Relaxed structures from a DFT study of the hcp Ru(10-10) / 6.9 Cl atoms per nm² / hcp Ru(10-10) junction

They can include metastable forms and reference structures, such as a clean host or a free molecule. Learned potentials proposed many of the starting structures, and made any amorphous part.

One of the parted halves (Cl3Ru55), relaxed in r2SCAN with the first 20 atoms held:
58
Lattice="6.8859 0 0 3.1518 8.3688 0 0 0 38" pbc="T T F"
Ru 5.824 0.837 6.5
Ru 3.7 2.511 6.5
Ru 1.576 4.184 6.5
Ru 6.338 5.858 6.5
Ru 4.214 7.532 6.5
Ru 3.443 0 7.281
Ru 1.319 1.674 7.281
Ru 6.081 3.348 7.281
Ru 3.957 5.021 7.281
Ru 8.719 6.695 7.281
Ru 0 0 8.842
Ru 4.762 1.674 8.842
Ru 2.638 3.348 8.842
Ru 7.4 5.021 8.842
Ru 5.276 6.695 8.842
Ru 2.381 0.837 9.623
Ru 7.143 2.511 9.623
Ru 5.019 4.184 9.623
Ru 2.895 5.858 9.623
Ru 7.657 7.532 9.623
Ru 5.822 0.836 11.185
Ru 3.698 2.511 11.187
Ru 1.578 4.184 11.186
Ru 6.339 5.859 11.185
Ru 4.214 7.532 11.177
Ru 1.316 1.669 11.963
Ru 6.08 3.347 11.965
Ru 3.96 5.024 11.965
Ru 8.717 6.698 11.964
Ru 6.595 8.366 11.962
Ru 4.776 1.665 13.535
Ru 2.634 3.346 13.505
Ru 7.378 5.028 13.532
Ru 5.263 6.702 13.552
Ru 3.162 8.363 13.554
Ru 2.389 0.843 14.311
Ru 7.157 2.508 14.309
Ru 5 4.186 14.306
Ru 2.883 5.853 14.302
Ru 7.657 7.532 14.344
Ru 5.809 0.838 15.857
Ru 3.66 2.515 15.888
Ru 1.603 4.183 15.874
Ru 6.347 5.853 15.854
Ru 4.216 7.536 15.862
Ru 3.45 0.02 16.612
Ru 6.087 3.344 16.633
Ru 3.963 5.044 16.643
Ru 8.71 6.667 16.61
Ru 1.293 1.657 16.656
Ru 4.794 1.672 18.104
Ru 2.651 3.38 18.101
Ru 7.363 5.026 18.086
Ru 4.992 4.11 18.799
Ru 7.154 2.546 18.857
Cl 6.196 5.646 20.101
Cl 5.795 1.128 20.194
Cl 2.104 2.889 20.376

One of the parted halves (ClRu50), relaxed in r2SCAN with the first 20 atoms held:
51
Lattice="6.8859 0 0 3.1518 8.3688 0 0 0 38" pbc="T T F"
Ru 4.761 1.672 27.697
Ru 2.637 3.345 27.697
Ru 7.399 5.019 27.697
Ru 5.275 6.693 27.697
Ru 3.151 8.367 27.697
Ru 2.38 0.835 28.477
Ru 7.142 2.508 28.477
Ru 5.018 4.182 28.477
Ru 2.894 5.856 28.477
Ru 7.656 7.53 28.477
Ru 5.823 0.835 30.039
Ru 3.699 2.508 30.039
Ru 1.575 4.182 30.039
Ru 6.337 5.856 30.039
Ru 4.213 7.53 30.039
Ru 1.318 1.672 30.819
Ru 6.08 3.345 30.819
Ru 3.956 5.019 30.819
Ru 8.718 6.693 30.819
Ru 6.594 8.367 30.819
Cl 7.401 5.023 18.736
Ru 8.453 4.183 20.71
Ru 6.343 5.854 20.71
Ru 5.823 0.834 20.795
Ru 3.718 2.497 20.779
Ru 4.194 7.542 20.779
Ru 1.328 1.692 21.464
Ru 6.066 3.326 21.48
Ru 3.956 5.02 21.462
Ru 8.732 6.712 21.48
Ru 6.585 8.347 21.464
Ru 0.006 0.002 23.005
Ru 4.754 1.667 23.005
Ru 2.649 3.341 23.006
Ru 7.399 5.019 22.977
Ru 5.263 6.698 23.006
Ru 2.38 0.835 23.774
Ru 7.148 2.517 23.772
Ru 5.022 4.187 23.769
Ru 2.89 5.851 23.769
Ru 7.65 7.52 23.771
Ru 1.575 4.184 25.349
Ru 6.337 5.854 25.349
Ru 5.823 0.835 25.362
Ru 3.703 2.505 25.365
Ru 4.209 7.533 25.365
Ru 1.318 1.674 26.138
Ru 6.082 3.346 26.136
Ru 3.956 5.019 26.139
Ru 8.716 6.692 26.137
Ru 6.594 8.364 26.138

One of the parted halves (Cl2Ru51), relaxed in r2SCAN with the first 20 atoms held:
53
Lattice="6.8859 0 0 3.1518 8.3688 0 0 0 38" pbc="T T F"
Ru 5.824 0.837 6.5
Ru 3.7 2.511 6.5
Ru 1.576 4.184 6.5
Ru 6.338 5.858 6.5
Ru 4.214 7.532 6.5
Ru 3.443 0 7.281
Ru 1.319 1.674 7.281
Ru 6.081 3.348 7.281
Ru 3.957 5.021 7.281
Ru 8.719 6.695 7.281
Ru 0 0 8.842
Ru 4.762 1.674 8.842
Ru 2.638 3.348 8.842
Ru 7.4 5.021 8.842
Ru 5.276 6.695 8.842
Ru 2.381 0.837 9.623
Ru 7.143 2.511 9.623
Ru 5.019 4.184 9.623
Ru 2.895 5.858 9.623
Ru 7.657 7.532 9.623
Ru 5.821 0.839 11.187
Ru 3.702 2.509 11.186
Ru 8.459 4.19 11.175
Ru 6.338 5.859 11.185
Ru 4.216 7.527 11.175
Ru 1.319 1.674 11.948
Ru 3.443 0 11.97
Ru 6.079 3.348 11.97
Ru 3.963 5.017 11.959
Ru 8.712 6.699 11.959
Ru 4.761 1.674 13.544
Ru 2.622 3.356 13.533
Ru 3.166 8.361 13.533
Ru 7.403 5.023 13.554
Ru 5.272 6.694 13.554
Ru 2.375 0.848 14.325
Ru 7.147 2.5 14.325
Ru 5.004 4.181 14.324
Ru 2.894 5.859 14.322
Ru 7.67 7.537 14.324
Ru 1.589 4.179 15.848
Ru 6.337 5.857 15.813
Ru 4.199 7.535 15.848
Ru 5.839 0.858 15.867
Ru 3.685 2.49 15.865
Ru 3.437 0.006 16.582
Ru 1.318 1.676 16.59
Ru 6.082 3.341 16.583
Ru 3.991 5.066 16.585
Ru 8.681 6.651 16.583
Ru 4.758 1.673 18.046
Cl 4.879 3.959 18.666
Cl 7.788 7.753 18.665

One of the parted halves (Cl2Ru54), relaxed in r2SCAN with the first 20 atoms held:
56
Lattice="6.8859 0 0 3.1518 8.3688 0 0 0 38" pbc="T T F"
Ru 4.761 1.672 27.697
Ru 2.637 3.345 27.697
Ru 7.399 5.019 27.697
Ru 5.275 6.693 27.697
Ru 3.151 8.367 27.697
Ru 2.38 0.835 28.477
Ru 7.142 2.508 28.477
Ru 5.018 4.182 28.477
Ru 2.894 5.856 28.477
Ru 7.656 7.53 28.477
Ru 5.823 0.835 30.039
Ru 3.699 2.508 30.039
Ru 1.575 4.182 30.039
Ru 6.337 5.856 30.039
Ru 4.213 7.53 30.039
Ru 1.318 1.672 30.819
Ru 6.08 3.345 30.819
Ru 3.956 5.019 30.819
Ru 8.718 6.693 30.819
Ru 6.594 8.367 30.819
Cl 1.247 2.545 16.996
Ru 2.716 3.451 18.57
Cl 9.854 8.046 18.594
Ru 7.027 2.689 19.14
Ru 2.905 5.732 19.214
Ru 5.104 4.076 19.272
Ru 5.828 0.881 20.684
Ru 3.725 2.494 20.667
Ru 8.415 4.213 20.684
Ru 6.35 5.86 20.739
Ru 4.216 7.513 20.706
Ru 1.32 1.693 21.447
Ru 3.944 5.006 21.447
Ru 3.444 0.005 21.468
Ru 6.072 3.34 21.509
Ru 8.709 6.679 21.471
Ru 4.778 1.663 23.023
Ru 2.639 3.346 22.992
Ru 7.382 5.029 23.025
Ru 5.265 6.684 22.98
Ru 10.035 8.365 22.961
Ru 2.388 0.837 23.751
Ru 7.162 2.502 23.785
Ru 5.009 4.183 23.817
Ru 2.889 5.864 23.784
Ru 7.642 7.542 23.774
Ru 4.215 7.534 25.348
Ru 5.826 0.831 25.352
Ru 3.69 2.507 25.358
Ru 1.578 4.179 25.355
Ru 6.341 5.859 25.37
Ru 1.318 1.667 26.139
Ru 6.083 3.341 26.139
Ru 3.956 5.022 26.134
Ru 8.722 6.693 26.136
Ru 6.593 8.366 26.142

One of the parted halves (Cl2Ru50, net moment 1.3 μB), relaxed in r2SCAN with the first 20 atoms held:
52
Lattice="6.8859 0 0 3.1518 8.3688 0 0 0 38" pbc="T T F"
Ru 4.761 1.672 27.697
Ru 2.637 3.345 27.697
Ru 7.399 5.019 27.697
Ru 5.275 6.693 27.697
Ru 3.151 8.367 27.697
Ru 2.38 0.835 28.477
Ru 7.142 2.508 28.477
Ru 5.018 4.182 28.477
Ru 2.894 5.856 28.477
Ru 7.656 7.53 28.477
Ru 5.823 0.835 30.039
Ru 3.699 2.508 30.039
Ru 1.575 4.182 30.039
Ru 6.337 5.856 30.039
Ru 4.213 7.53 30.039
Ru 1.318 1.672 30.819
Ru 6.08 3.345 30.819
Ru 3.956 5.019 30.819
Ru 8.718 6.693 30.819
Ru 6.594 8.367 30.819
Cl 4.838 1.742 18.748
Cl 7.322 4.949 18.749
Ru 5.813 0.829 20.728
Ru 3.713 2.486 20.716
Ru 8.447 4.206 20.717
Ru 6.347 5.862 20.728
Ru 4.213 7.53 20.778
Ru 1.33 1.692 21.473
Ru 6.08 3.345 21.505
Ru 3.944 4.999 21.473
Ru 8.739 6.728 21.485
Ru 6.573 8.332 21.485
Ru 4.752 1.666 22.981
Ru 2.637 3.345 23.013
Ru 7.407 5.025 22.982
Ru 5.257 6.692 23.011
Ru 3.169 8.367 23.011
Ru 2.384 0.841 23.772
Ru 7.141 2.514 23.767
Ru 5.018 4.177 23.767
Ru 2.89 5.85 23.772
Ru 7.656 7.53 23.773
Ru 5.824 0.837 25.351
Ru 3.705 2.503 25.355
Ru 8.455 4.187 25.355
Ru 6.336 5.853 25.351
Ru 4.213 7.53 25.368
Ru 1.319 1.674 26.141
Ru 6.08 3.345 26.137
Ru 3.955 5.017 26.141
Ru 8.716 6.696 26.139
Ru 6.596 8.364 26.139
